Computed properties of Cu4PbSiS4Se2 (Cm)

Cu4PbSiS4Se2 was modelled from Cu2GeS2Se (Imm2; itself a constructed crystal) by replacing 50% of the Ge by Pb in an ordered pattern, then replacing Ge by Si.

Method
r2SCAN: meta-GGA DFT (our DFT code), gave the structure
PBEsol: plane-wave DFT (VASP), relaxed for itself
PET-MAD-S 1.6: machine-learned potential, relaxed for itself

Computing times, on virtual CPUs of a shared Intel Xeon server
Method | k-points | One run
r2SCAN (our DFT code) | 6×6×5 | 4.1 min on 2 CPUs
r2SCAN (VASP) | 6×6×5 | not given
PBEsol (VASP) | 6×6×5 | not given
HSE06 (our DFT code) | 6×6×5 | 4.1 min on 8 CPUs
PET-MAD-S 1.6 | n/a | 1.4 s on 1 CPU
One run is the wall time to compute the 12-atom cell from scratch, at fixed geometry with those k-points, plus any analysis of its bands, orbitals and charges, which differs between methods.

The formation energy's elemental references include the S8 molecule. The density of states is a broadened average over interpolated bands, and can be 20% or more from the value at the Fermi level itself.

Properties
Property | Method and value
Formation energy (eV/atom) | r2SCAN gives −0.399, PBEsol gives −0.315, PET-MAD-S 1.6 gives −0.396
Volume per atom (Å³) | r2SCAN gives 20.32, PBEsol gives 19.82, PET-MAD-S 1.6 gives 20.35
Bulk modulus (GPa) | PET-MAD-S 1.6 gives 64
Density of states within 0.4 eV of E_F (states/eV per atom) | r2SCAN gives 0.32, PBEsol gives 0.33

It has no band gap in r2SCAN, and the states at the Fermi level are mainly S p and Cu d.

Stability
At 0 K, PET-MAD-S 1.6 finds no imaginary vibration at the zone centre.

Structure
The crystal is monoclinic (Cm). Its primitive cell in extended XYZ format, in Å:
12
Lattice="1.9622 5.7926 2.6819 -1.9622 5.7926 -2.6819 -3.9233 0 5.3627" pbc="T T T"
S -3.946 9.369 3.778
S -1.954 3.987 1.237
S -3.946 2.216 3.778
S -1.954 7.598 1.237
Cu -1.982 2.146 2.676
Cu -0.004 7.818 0.015
Cu -0.004 3.767 0.015
Cu -1.982 9.439 2.676
Pb -1.941 5.793 7.714
Si -1.942 5.793 2.422
Se -3.659 5.793 3.99
Se -0.225 5.793 4.002